Relaxed structures from a DFT study of these cases:
- MoOF4 adsorbed on a full inhibitor layer of acetylacetone (enol) (bound by Hacac + OH* → C5H7O2* + H2O; 3.6 per nm²) on amorphous Al2O3 with 7.2 OH per nm²
- the reaction MoOF4 → MoOF3* + F* at a full inhibitor layer of acetylacetone (enol) (bound by Hacac + OH* → C5H7O2* + H2O; 3.6 per nm²) on amorphous Al2O3 with 7.2 OH per nm²
- the reaction O-H* + MoOF4 → O-MoOF3* + HF at a full inhibitor layer of acetylacetone (enol) (bound by Hacac + OH* → C5H7O2* + H2O; 3.6 per nm²) on amorphous Al2O3 with 7.2 OH per nm²
- the reaction [C5H7O2]* + MoOF4 → F* + [C5H7O2]MoOF3* at a full inhibitor layer of acetylacetone (enol) (bound by Hacac + OH* → C5H7O2* + H2O; 3.6 per nm²) on amorphous Al2O3 with 7.2 OH per nm²
- MoOF4 adsorbed on a full inhibitor layer of acetylacetone (enol) (bound by Hacac + OH* → C5H7O2* + H2O; 3.6 per nm²), less one molecule per cell, on amorphous Al2O3 with 7.2 OH per nm²
- the reaction MoOF4 → MoOF3* + F* at a full inhibitor layer of acetylacetone (enol) (bound by Hacac + OH* → C5H7O2* + H2O; 3.6 per nm²), less one molecule per cell, on amorphous Al2O3 with 7.2 OH per nm²
- the reaction O-H* + MoOF4 → O-MoOF3* + HF at a full inhibitor layer of acetylacetone (enol) (bound by Hacac + OH* → C5H7O2* + H2O; 3.6 per nm²), less one molecule per cell, on amorphous Al2O3 with 7.2 OH per nm²
- the reaction [C5H7O2]* + MoOF4 → F* + [C5H7O2]MoOF3* at a full inhibitor layer of acetylacetone (enol) (bound by Hacac + OH* → C5H7O2* + H2O; 3.6 per nm²), less one molecule per cell, on amorphous Al2O3 with 7.2 OH per nm²

They can include metastable forms and reference structures, such as a clean host or a free molecule. Learned potentials proposed many of the starting structures, and made any amorphous part.

A slab (Al36C20F4H38MoO66), relaxed in r2SCAN+rVV10 with the first 52 atoms held:
165
Lattice="10.3634 0 0 -0.0736 10.699 0 0 0 30" pbc="T T F"
H 0.559 4.656 6
H 9.607 0.713 6.199
H 5.632 10.403 6.731
O 0.467 5.129 6.829
O 9.748 10.666 6.761
H 9.216 6.821 7.071
O 5.081 10.394 7.52
H 5.85 3.325 7.611
H 1.074 0.032 7.696
O 8.667 6.339 7.703
O 9.895 2.857 7.856
O 7.309 9.059 7.923
O 7.394 1.112 8.008
O 5.21 2.731 8.013
O 2.407 3.369 8.13
Al 9.449 4.684 8.081
Al 1.776 5.05 8.104
O 2.843 6.349 8.106
Al 8.641 10.293 8.097
O 1.708 0.529 8.281
Al 1.059 2.227 8.485
Al 5.694 1.061 8.626
O 7.882 4.029 8.639
O 9.609 8.793 8.656
Al 8.473 2.212 8.85
Al 5.698 9.097 8.78
Al 8.071 7.672 8.858
O 3.776 9.044 9.201
Al 3.864 3.176 9.336
O 0.419 4.942 9.326
O 9.387 0.712 9.424
Al 3.141 7.388 9.432
O 4.031 1.361 9.509
O 6.329 7.542 9.528
Al 2.936 10.63 9.5
O 5.972 10.427 9.972
Al 6.879 4.149 10.114
O 0.801 2.328 10.245
O 5.134 4.168 10.174
Al 10.305 8.272 10.16
O 1.593 7.613 10.329
O 9.011 7.104 10.36
O 7.605 2.534 10.503
O 2.728 4.054 10.619
Al 0.226 0.58 10.739
O 4.096 6.629 10.674
Al 0.954 4.024 10.781
O 1.936 10.629 10.955
O 7.274 5.504 11.122
Al 5.875 6.843 11.183
O 9.971 9.604 11.252
Al 4.009 4.947 11.604
Al 5.906 10.121 11.649
Al 8.881 5.947 11.722
O 10.026 4.576 11.92
Al 8.031 1.828 12.089
Al 2.004 7.267 12.058
O 9.721 1.272 12.224
O 6.417 8.444 12.205
O 2.479 5.646 12.532
O 4.407 10.489 12.535
O 6.869 0.596 12.581
O 5.235 5.973 12.606
O 0.282 7.418 12.629
O 4.558 3.53 12.728
Al 2.552 10.414 12.689
Al 10.099 9.12 12.892
O 2.735 8.551 13.036
O 7.728 3.164 13.189
O 2.358 1.38 13.381
O 8.623 5.934 13.586
O 0.836 10.241 13.584
Al 6.058 3.29 13.749
Al 0.325 1.223 13.77
Al 3.539 2.568 13.821
Al 9.573 4.317 13.795
Al 7.118 8.446 13.888
O 0.38 2.982 14.028
O 8.874 8.542 14
Al 5.397 0.2 14.056
Al 2.294 5.317 14.254
Al 5.173 6.098 14.304
Al 10.016 7.003 14.387
O 5.101 1.878 14.482
H 1.211 3.261 14.505
O 0.588 5.5 14.528
O 2.745 3.759 14.798
O 3.517 6.559 14.802
O 6.52 7.109 14.843
O 6.702 9.948 14.762
O 6.037 4.653 14.864
Al 2.912 8.294 14.864
O 3.944 9.893 14.991
O 9.36 1.092 15.065
O 1.052 8.089 15.146
O 8.705 4.148 15.441
Al 7.554 5.572 15.369
H 0.619 8.872 15.535
Al 7.993 10.671 15.792
H 3.993 10.071 15.953
O 9.059 6.69 16.057
O 7.378 1.637 16.177
Al 8.989 2.572 16.175
O 9.472 9.702 16.478
O 0.411 2.595 16.74
O 3.195 8.328 16.711
H 6.69 1.783 16.829
H 0.932 5.538 16.869
H 1.436 10.684 16.891
H 2.827 3.391 16.966
O 6.81 5.671 17.12
H 1.147 7.25 17.109
H 3.011 5.78 17.177
C 9.52 6.489 17.269
H 4.716 6.02 17.436
O 7.113 10.09 17.429
C 0.61 6.385 17.483
C 9.902 10.105 17.627
H 2.844 1.875 17.837
C 3.726 6.275 17.824
C 3.553 7.757 17.792
C 1.002 10.235 17.786
C 0.97 2.888 17.854
C 2.459 2.902 17.872
H 1.463 9.258 17.922
O 3.939 10.659 17.95
O 8.498 2.91 18
C 7.34 5.959 18.23
C 8.69 6.293 18.352
H 0.843 6.184 18.524
C 7.675 10.23 18.559
H 1.319 0.15 18.651
C 9.058 10.392 18.69
H 2.844 3.384 18.77
H 3.644 5.889 18.839
C 3.748 8.517 18.947
C 0.243 3.144 19.019
C 9.213 3.084 19.038
C 3.788 9.955 18.955
H 9.138 6.28 19.334
H 5.832 5.038 19.439
C 6.494 5.903 19.463
H 5.862 6.796 19.484
H 9.49 10.643 19.648
H 6.226 0.404 19.74
H 6.174 9.35 19.768
C 6.813 10.235 19.777
H 0.775 3.351 19.938
H 3.87 7.997 19.89
H 7.431 3.361 20.185
H 3.991 0.958 20.267
C 8.489 3.174 20.35
C 3.593 10.618 20.305
H 7.105 5.894 20.363
O 0.756 8.381 20.376
H 2.525 10.602 20.549
F 2.117 5.901 20.733
H 7.4 10.259 20.693
H 8.591 2.218 20.873
H 8.917 3.944 20.992
H 4.108 10.085 21.106
Mo 1.195 7.295 21.546
F 10.141 6.086 21.596
F 2.835 7.866 22.201
F 0.497 7.931 23.137

A slab (Al36C20F4H38MoO66), relaxed in r2SCAN+rVV10 with the first 52 atoms held:
165
Lattice="10.3634 0 0 -0.0736 10.699 0 0 0 30" pbc="T T F"
H 0.559 4.656 6
H 9.607 0.713 6.199
H 5.632 10.403 6.731
O 0.467 5.129 6.829
O 9.748 10.666 6.761
H 9.216 6.821 7.071
O 5.081 10.394 7.52
H 5.85 3.325 7.611
H 1.074 0.032 7.696
O 8.667 6.339 7.703
O 9.895 2.857 7.856
O 7.309 9.059 7.923
O 7.394 1.112 8.008
O 5.21 2.731 8.013
O 2.407 3.369 8.13
Al 9.449 4.684 8.081
Al 1.776 5.05 8.104
O 2.843 6.349 8.106
Al 8.641 10.293 8.097
O 1.708 0.529 8.281
Al 1.059 2.227 8.485
Al 5.694 1.061 8.626
O 7.882 4.029 8.639
O 9.609 8.793 8.656
Al 8.473 2.212 8.85
Al 5.698 9.097 8.78
Al 8.071 7.672 8.858
O 3.776 9.044 9.201
Al 3.864 3.176 9.336
O 0.419 4.942 9.326
O 9.387 0.712 9.424
Al 3.141 7.388 9.432
O 4.031 1.361 9.509
O 6.329 7.542 9.528
Al 2.936 10.63 9.5
O 5.972 10.427 9.972
Al 6.879 4.149 10.114
O 0.801 2.328 10.245
O 5.134 4.168 10.174
Al 10.305 8.272 10.16
O 1.593 7.613 10.329
O 9.011 7.104 10.36
O 7.605 2.534 10.503
O 2.728 4.054 10.619
Al 0.226 0.58 10.739
O 4.096 6.629 10.674
Al 0.954 4.024 10.781
O 1.936 10.629 10.955
O 7.274 5.504 11.122
Al 5.875 6.843 11.183
O 9.971 9.604 11.252
Al 4.009 4.947 11.604
Al 5.905 10.12 11.649
Al 8.881 5.947 11.722
O 10.027 4.576 11.921
Al 8.031 1.827 12.088
Al 2.003 7.267 12.059
O 9.722 1.273 12.224
O 6.417 8.443 12.204
O 2.478 5.645 12.532
O 4.407 10.488 12.536
O 6.869 0.594 12.58
O 5.234 5.972 12.606
O 0.281 7.418 12.63
O 4.556 3.531 12.729
Al 2.552 10.413 12.689
Al 10.099 9.12 12.892
O 2.735 8.551 13.036
O 7.725 3.163 13.189
O 2.358 1.38 13.383
O 8.624 5.935 13.586
O 0.837 10.241 13.583
Al 6.057 3.289 13.748
Al 0.326 1.223 13.769
Al 3.538 2.569 13.823
Al 9.576 4.319 13.796
Al 7.118 8.445 13.888
O 0.382 2.983 14.029
O 8.875 8.544 14.003
Al 5.396 0.199 14.056
Al 2.294 5.318 14.255
Al 5.173 6.098 14.303
Al 10.015 7.004 14.389
O 5.1 1.878 14.482
H 1.212 3.261 14.509
O 0.589 5.502 14.531
O 2.746 3.761 14.802
O 3.518 6.559 14.801
O 6.52 7.109 14.842
O 6.702 9.947 14.761
O 6.037 4.653 14.863
Al 2.911 8.294 14.864
O 3.945 9.891 14.994
O 9.359 1.092 15.063
O 1.051 8.09 15.147
O 8.706 4.147 15.44
Al 7.554 5.571 15.369
H 0.621 8.873 15.539
Al 7.994 10.669 15.792
H 3.995 10.065 15.956
O 9.058 6.688 16.058
O 7.379 1.634 16.177
Al 8.989 2.57 16.174
O 9.479 9.71 16.483
O 0.411 2.589 16.742
O 3.192 8.323 16.712
H 6.694 1.779 16.834
H 0.925 5.52 16.886
H 1.445 10.68 16.928
H 2.828 3.381 16.971
O 6.807 5.67 17.117
H 1.147 7.235 17.094
H 3.006 5.769 17.158
C 9.517 6.484 17.27
H 4.709 6.008 17.429
O 7.111 10.084 17.423
C 0.607 6.38 17.485
C 9.9 10.103 17.639
H 2.842 1.865 17.844
C 3.716 6.26 17.812
C 3.542 7.743 17.789
C 0.999 10.225 17.814
C 0.97 2.879 17.856
C 2.458 2.891 17.876
H 1.453 9.244 17.943
O 8.498 2.906 17.997
O 3.935 10.643 17.969
C 7.335 5.955 18.229
C 8.686 6.287 18.352
H 0.842 6.196 18.529
C 7.666 10.224 18.557
H 1.309 0.129 18.688
C 9.048 10.387 18.697
H 2.842 3.373 18.775
H 3.627 5.869 18.824
C 0.241 3.132 19.022
C 9.212 3.075 19.038
C 3.733 8.495 18.952
C 3.775 9.933 18.969
H 9.133 6.27 19.335
H 5.827 5.033 19.435
C 6.487 5.899 19.459
H 5.853 6.791 19.476
H 6.2 0.387 19.726
H 9.474 10.63 19.659
H 6.168 9.334 19.759
C 6.797 10.226 19.77
H 0.773 3.335 19.942
H 3.847 7.969 19.892
H 7.441 3.415 20.186
H 3.942 0.936 20.282
C 8.484 3.151 20.347
C 3.575 10.587 20.323
H 7.096 5.893 20.361
O 0.718 8.361 20.391
H 2.513 10.536 20.583
F 2.086 5.887 20.724
H 7.378 10.258 20.69
H 8.512 2.163 20.817
H 8.956 3.855 21.032
H 4.119 10.069 21.114
F 10.119 6.058 21.612
Mo 1.167 7.274 21.555
F 2.814 7.842 22.197
F 0.483 7.906 23.151

A slab (Al36C20F4H38MoO66), relaxed in r2SCAN+rVV10 with the first 52 atoms held:
165
Lattice="10.3634 0 0 -0.0736 10.699 0 0 0 30" pbc="T T F"
H 0.559 4.656 6
H 9.607 0.713 6.199
H 5.632 10.403 6.731
O 0.467 5.129 6.829
O 9.748 10.666 6.761
H 9.216 6.821 7.071
O 5.081 10.394 7.52
H 5.85 3.325 7.611
H 1.074 0.032 7.696
O 8.667 6.339 7.703
O 9.895 2.857 7.856
O 7.309 9.059 7.923
O 7.394 1.112 8.008
O 5.21 2.731 8.013
O 2.407 3.369 8.13
Al 9.449 4.684 8.081
Al 1.776 5.05 8.104
O 2.843 6.349 8.106
Al 8.641 10.293 8.097
O 1.708 0.529 8.281
Al 1.059 2.227 8.485
Al 5.694 1.061 8.626
O 7.882 4.029 8.639
O 9.609 8.793 8.656
Al 8.473 2.212 8.85
Al 5.698 9.097 8.78
Al 8.071 7.672 8.858
O 3.776 9.044 9.201
Al 3.864 3.176 9.336
O 0.419 4.942 9.326
O 9.387 0.712 9.424
Al 3.141 7.388 9.432
O 4.031 1.361 9.509
O 6.329 7.542 9.528
Al 2.936 10.63 9.5
O 5.972 10.427 9.972
Al 6.879 4.149 10.114
O 0.801 2.328 10.245
O 5.134 4.168 10.174
Al 10.305 8.272 10.16
O 1.593 7.613 10.329
O 9.011 7.104 10.36
O 7.605 2.534 10.503
O 2.728 4.054 10.619
Al 0.226 0.58 10.739
O 4.096 6.629 10.674
Al 0.954 4.024 10.781
O 1.936 10.629 10.955
O 7.274 5.504 11.122
Al 5.875 6.843 11.183
O 9.971 9.604 11.252
Al 4.009 4.947 11.604
Al 5.912 10.118 11.647
Al 8.882 5.948 11.723
O 10.023 4.577 11.917
Al 8.033 1.825 12.086
Al 2.001 7.264 12.055
O 9.723 1.275 12.22
O 6.421 8.44 12.207
O 2.486 5.65 12.54
O 4.416 10.494 12.524
O 6.883 0.584 12.582
O 5.232 5.979 12.612
O 0.276 7.412 12.624
O 4.561 3.529 12.723
Al 2.562 10.415 12.689
Al 10.105 9.118 12.892
O 2.731 8.551 13.024
O 7.729 3.164 13.185
O 2.371 1.378 13.39
O 8.62 5.928 13.593
O 0.837 10.247 13.58
Al 6.06 3.298 13.74
Al 0.331 1.231 13.76
Al 3.551 2.567 13.825
Al 9.567 4.305 13.794
Al 7.119 8.441 13.891
O 0.399 2.989 13.998
O 8.877 8.542 14.005
Al 5.41 0.195 14.053
Al 2.298 5.323 14.262
Al 5.17 6.104 14.311
Al 10.021 6.995 14.385
O 5.122 1.878 14.477
H 1.218 3.268 14.493
O 0.587 5.489 14.523
O 2.764 3.767 14.798
O 3.517 6.572 14.828
O 6.719 9.945 14.772
O 6.035 4.656 14.861
O 6.523 7.108 14.854
Al 2.903 8.307 14.853
O 3.949 9.877 14.958
O 9.357 1.131 15.055
O 1.055 8.082 15.129
O 8.684 4.125 15.442
Al 7.556 5.567 15.366
H 0.609 8.858 15.53
Al 8.062 10.62 15.777
H 3.974 10.121 15.917
O 9.083 6.674 16.064
Al 8.969 2.564 16.208
O 7.418 1.52 16.3
O 9.631 9.741 16.371
H 1.508 0.43 16.666
O 0.398 2.706 16.739
O 3.132 8.384 16.735
H 1.006 5.532 16.778
H 6.723 1.629 16.953
H 2.775 3.627 16.964
O 6.841 5.637 17.128
H 1.18 7.233 17.133
C 9.572 6.423 17.255
H 3.123 5.931 17.396
C 0.668 6.33 17.446
O 7.324 9.795 17.436
O 4.217 0.104 17.513
H 4.826 6.27 17.543
H 1.734 9.61 17.473
C 10.081 10.228 17.486
C 1.16 10.53 17.538
H 2.903 2.073 17.722
C 2.455 3.066 17.845
C 3.604 7.961 17.829
C 0.968 2.957 17.856
C 3.845 6.497 17.973
O 8.5 2.89 18.05
C 7.412 5.833 18.239
C 8.763 6.171 18.344
H 1.505 0.354 18.45
H 0.908 6.081 18.475
C 7.955 9.883 18.529
C 4.205 10.255 18.621
C 9.265 10.395 18.59
H 2.832 3.511 18.766
C 3.904 8.86 18.878
H 3.837 6.178 19.012
C 9.233 2.979 19.088
C 0.258 3.085 19.052
H 9.241 6.102 19.311
H 5.921 4.813 19.382
H 5.634 0.946 19.5
C 6.608 5.653 19.489
H 9.714 10.657 19.538
F 0.837 8.33 19.574
H 6.342 8.987 19.607
H 6.007 6.551 19.653
C 4.715 0.425 19.781
H 4.375 8.426 19.754
C 7.352 9.337 19.785
H 3.946 1.186 19.931
H 0.803 3.219 19.976
H 7.973 8.505 20.128
H 7.477 3.136 20.305
C 8.533 2.904 20.414
H 7.248 5.517 20.357
H 7.354 10.087 20.578
F 1.857 10.432 20.703
H 4.785 10.584 20.714
H 8.618 1.879 20.789
F 2.55 6.85 20.799
Mo 1.976 8.605 21.002
H 8.993 3.557 21.157
F 3.563 8.918 21.917
O 0.906 8.436 22.261

A slab (Al36C20H38O65), relaxed in r2SCAN+rVV10 with the first 52 atoms held:
159
Lattice="10.3634 0 0 -0.0736 10.699 0 0 0 30" pbc="T T F"
H 0.559 4.656 6
H 9.607 0.713 6.199
H 5.632 10.403 6.731
O 0.467 5.129 6.829
O 9.748 10.666 6.761
H 9.216 6.821 7.071
O 5.081 10.394 7.52
H 5.85 3.325 7.611
H 1.074 0.032 7.696
O 8.667 6.339 7.703
O 9.895 2.857 7.856
O 7.309 9.059 7.923
O 7.394 1.112 8.008
O 5.21 2.731 8.013
O 2.407 3.369 8.13
Al 9.449 4.684 8.081
Al 1.776 5.05 8.104
O 2.843 6.349 8.106
Al 8.641 10.293 8.097
O 1.708 0.529 8.281
Al 1.059 2.227 8.485
Al 5.694 1.061 8.626
O 7.882 4.029 8.639
O 9.609 8.793 8.656
Al 8.473 2.212 8.85
Al 5.698 9.097 8.78
Al 8.071 7.672 8.858
O 3.776 9.044 9.201
Al 3.864 3.176 9.336
O 0.419 4.942 9.326
O 9.387 0.712 9.424
Al 3.141 7.388 9.432
O 4.031 1.361 9.509
O 6.329 7.542 9.528
Al 2.936 10.63 9.5
O 5.972 10.427 9.972
Al 6.879 4.149 10.114
O 0.801 2.328 10.245
O 5.134 4.168 10.174
Al 10.305 8.272 10.16
O 1.593 7.613 10.329
O 9.011 7.104 10.36
O 7.605 2.534 10.503
O 2.728 4.054 10.619
Al 0.226 0.58 10.739
O 4.096 6.629 10.674
Al 0.954 4.024 10.781
O 1.936 10.629 10.955
O 7.274 5.504 11.122
Al 5.875 6.843 11.183
O 9.971 9.604 11.252
Al 4.009 4.947 11.604
Al 5.913 10.12 11.648
Al 8.883 5.949 11.724
O 10.026 4.579 11.923
Al 8.037 1.825 12.085
Al 1.999 7.263 12.057
O 9.727 1.276 12.219
O 6.422 8.441 12.207
O 2.476 5.646 12.539
O 4.416 10.495 12.524
O 6.884 0.587 12.579
O 5.231 5.974 12.607
O 0.271 7.41 12.627
O 4.562 3.525 12.717
Al 2.563 10.412 12.689
Al 10.102 9.118 12.893
O 2.734 8.549 13.025
O 7.737 3.165 13.186
O 2.367 1.378 13.385
O 8.622 5.928 13.6
O 0.837 10.244 13.581
Al 6.061 3.292 13.731
Al 0.335 1.23 13.758
Al 3.552 2.563 13.819
Al 9.564 4.305 13.799
Al 7.117 8.443 13.892
O 0.393 2.988 14.01
O 8.877 8.548 14.015
Al 5.405 0.193 14.058
Al 2.292 5.32 14.264
Al 5.168 6.098 14.305
Al 10.019 6.999 14.394
O 5.125 1.878 14.475
H 1.221 3.266 14.491
O 0.584 5.495 14.556
O 2.757 3.76 14.79
O 6.036 4.65 14.849
O 3.518 6.557 14.815
O 6.518 7.106 14.846
O 6.723 9.949 14.77
Al 2.917 8.3 14.856
O 9.352 1.118 15.043
O 3.96 9.886 14.958
O 1.053 8.087 15.127
Al 7.547 5.562 15.362
O 8.686 4.125 15.45
H 0.627 8.884 15.503
Al 8.063 10.615 15.783
H 4.003 10.099 15.925
O 9.037 6.691 16.073
Al 8.983 2.556 16.198
O 7.44 1.515 16.33
O 9.634 9.761 16.421
O 0.42 2.633 16.728
O 3.167 8.351 16.691
H 1.542 0.328 16.859
H 2.82 3.551 16.912
H 0.986 5.768 16.941
H 6.751 1.621 16.99
O 6.783 5.62 17.113
H 1.031 7.485 17.206
C 9.475 6.539 17.296
H 2.923 5.907 17.406
O 7.286 9.795 17.419
O 4.219 0.07 17.567
H 4.642 6.09 17.582
C 0.562 6.571 17.553
C 10.052 10.16 17.579
H 2.915 1.993 17.672
H 1.698 9.493 17.654
C 1.136 10.422 17.705
C 1.006 2.939 17.822
C 2.494 2.998 17.798
C 3.571 7.903 17.813
O 8.537 2.921 18.046
C 3.681 6.421 17.984
C 7.309 5.88 18.229
C 8.641 6.278 18.364
C 7.87 9.86 18.539
H 1.449 0.228 18.639
H 0.778 6.389 18.603
H 2.896 3.434 18.712
C 4.079 10.181 18.663
C 9.204 10.282 18.665
C 3.88 8.779 18.847
C 0.305 3.167 19.011
H 3.618 6.126 19.031
C 9.279 3.072 19.066
H 9.083 6.282 19.35
H 5.806 4.872 19.369
C 6.472 5.729 19.463
H 6.162 9.042 19.526
H 5.853 6.623 19.569
H 9.623 10.493 19.64
H 5.16 1.006 19.78
H 4.018 8.369 19.84
C 7.149 9.418 19.775
C 4.306 0.338 19.906
H 0.861 3.357 19.92
H 3.419 0.972 19.995
H 7.539 3.324 20.288
H 7.731 8.639 20.271
C 8.591 3.077 20.402
H 7.092 5.64 20.353
H 7.06 10.25 20.479
H 8.658 2.07 20.825
H 4.341 10.458 20.823
H 9.071 3.759 21.106

A slab (Al36C20H38O65), relaxed in r2SCAN+rVV10 with the first 52 atoms held:
159
Lattice="10.3634 0 0 -0.0736 10.699 0 0 0 30" pbc="T T F"
H 0.559 4.656 6
H 9.607 0.713 6.199
H 5.632 10.403 6.731
O 0.467 5.129 6.829
O 9.748 10.666 6.761
H 9.216 6.821 7.071
O 5.081 10.394 7.52
H 5.85 3.325 7.611
H 1.074 0.032 7.696
O 8.667 6.339 7.703
O 9.895 2.857 7.856
O 7.309 9.059 7.923
O 7.394 1.112 8.008
O 5.21 2.731 8.013
O 2.407 3.369 8.13
Al 9.449 4.684 8.081
Al 1.776 5.05 8.104
O 2.843 6.349 8.106
Al 8.641 10.293 8.097
O 1.708 0.529 8.281
Al 1.059 2.227 8.485
Al 5.694 1.061 8.626
O 7.882 4.029 8.639
O 9.609 8.793 8.656
Al 8.473 2.212 8.85
Al 5.698 9.097 8.78
Al 8.071 7.672 8.858
O 3.776 9.044 9.201
Al 3.864 3.176 9.336
O 0.419 4.942 9.326
O 9.387 0.712 9.424
Al 3.141 7.388 9.432
O 4.031 1.361 9.509
O 6.329 7.542 9.528
Al 2.936 10.63 9.5
O 5.972 10.427 9.972
Al 6.879 4.149 10.114
O 0.801 2.328 10.245
O 5.134 4.168 10.174
Al 10.305 8.272 10.16
O 1.593 7.613 10.329
O 9.011 7.104 10.36
O 7.605 2.534 10.503
O 2.728 4.054 10.619
Al 0.226 0.58 10.739
O 4.096 6.629 10.674
Al 0.954 4.024 10.781
O 1.936 10.629 10.955
O 7.274 5.504 11.122
Al 5.875 6.843 11.183
O 9.971 9.604 11.252
Al 4.009 4.947 11.604
Al 5.908 10.123 11.65
Al 8.882 5.948 11.722
O 10.026 4.576 11.922
Al 8.035 1.827 12.087
Al 2.003 7.265 12.059
O 9.725 1.275 12.222
O 6.416 8.442 12.204
O 2.475 5.644 12.535
O 4.409 10.49 12.533
O 6.876 0.593 12.579
O 5.234 5.972 12.606
O 0.278 7.413 12.628
O 4.557 3.528 12.725
Al 2.555 10.41 12.69
Al 10.099 9.118 12.891
O 2.737 8.548 13.034
O 7.732 3.163 13.19
O 2.357 1.379 13.382
O 8.622 5.932 13.59
O 0.835 10.239 13.584
Al 6.058 3.287 13.742
Al 0.331 1.224 13.764
Al 3.54 2.566 13.819
Al 9.567 4.313 13.795
Al 7.115 8.442 13.887
O 0.38 2.983 14.027
O 8.873 8.542 14.003
Al 5.39 0.194 14.063
Al 2.29 5.317 14.26
Al 5.17 6.094 14.304
Al 10.016 7 14.388
O 5.105 1.878 14.48
H 1.212 3.262 14.503
O 0.585 5.499 14.547
O 2.745 3.756 14.797
O 3.517 6.552 14.805
O 6.518 7.105 14.843
O 6.704 9.945 14.762
O 6.036 4.649 14.859
Al 2.918 8.293 14.866
O 3.943 9.9 14.984
O 9.356 1.096 15.055
O 1.052 8.089 15.134
O 8.699 4.143 15.445
Al 7.548 5.567 15.367
H 0.624 8.882 15.509
Al 8.009 10.655 15.782
H 3.989 10.078 15.951
O 9.044 6.694 16.063
O 7.39 1.605 16.211
Al 8.985 2.564 16.172
O 9.526 9.715 16.45
O 0.416 2.588 16.728
O 3.2 8.328 16.693
H 1.489 10.682 16.847
H 6.697 1.74 16.861
H 2.829 3.432 16.94
H 0.912 5.592 17.013
O 6.789 5.655 17.118
H 1.102 7.319 17.075
H 2.931 5.826 17.263
C 9.482 6.545 17.286
O 7.169 10.02 17.425
H 4.643 6.014 17.497
C 0.57 6.494 17.532
C 9.959 10.105 17.601
H 2.874 1.885 17.745
O 4.083 0.003 17.814
C 0.989 2.88 17.831
C 2.477 2.904 17.831
C 3.547 7.805 17.804
C 1.056 10.26 17.755
C 3.668 6.316 17.888
H 1.532 9.296 17.925
O 8.516 2.909 18.005
C 7.303 5.968 18.228
C 8.639 6.347 18.36
H 1.361 0.206 18.599
H 0.79 6.407 18.593
C 7.738 10.143 18.552
H 2.873 3.352 18.742
C 9.116 10.346 18.677
H 3.581 5.962 18.915
C 3.774 8.609 18.914
C 3.858 10.037 18.85
C 0.272 3.13 19.007
C 9.243 3.071 19.036
H 9.075 6.379 19.348
H 5.805 5.016 19.424
C 6.447 5.896 19.455
H 5.799 6.777 19.469
H 9.549 10.585 19.638
H 6.189 9.258 19.697
H 6.364 0.304 19.829
C 6.889 10.091 19.778
H 0.814 3.322 19.923
H 3.851 8.134 19.885
H 4.214 1.08 20.088
C 3.786 0.081 20.169
H 7.509 3.497 20.211
H 2.719 0.188 20.39
C 8.524 3.133 20.353
H 7.051 5.899 20.36
H 7.487 10.002 20.684
H 8.46 2.117 20.755
H 4.163 10.241 21.004
H 9.052 3.747 21.082
